Relaxed crystal structures

LuGa2 (P6/mmm), relaxed in r2SCAN:
{"group": "P6/mmm", "cell": {"a": 4.133, "c": 3.983}, "sites": [["Lu", "1a", 0, 0, 0], ["Ga", "2d", "1/3", "2/3", 0.5]]}

LuZnSi (P-6m2), relaxed in r2SCAN:
{"group": "P-6m2", "cell": {"a": 4.033, "c": 3.918}, "sites": [["Lu", "1a", 0, 0, 0], ["Zn", "1d", "1/3", "2/3", 0.5], ["Si", "1f", "2/3", "1/3", 0.5]]}

LuGaAl2 (P4/mmm), relaxed in r2SCAN:
{"group": "P4/mmm", "cell": {"a": 4.141, "c": 4.162}, "sites": [["Lu", "1a", 0, 0, 0], ["Ga", "1c", 0.5, 0.5, 0], ["Al", "2e", 0, 0.5, 0.5]]}

LuBe2Si2 (I4/mmm), relaxed in r2SCAN:
{"group": "I4/mmm", "cell": {"a": 3.799, "c": 9.814}, "sites": [["Lu", "2a", 0, 0, 0], ["Be", "4d", 0, 0.5, 0.25], ["Si", "4e", 0, 0, 0.3793]]}
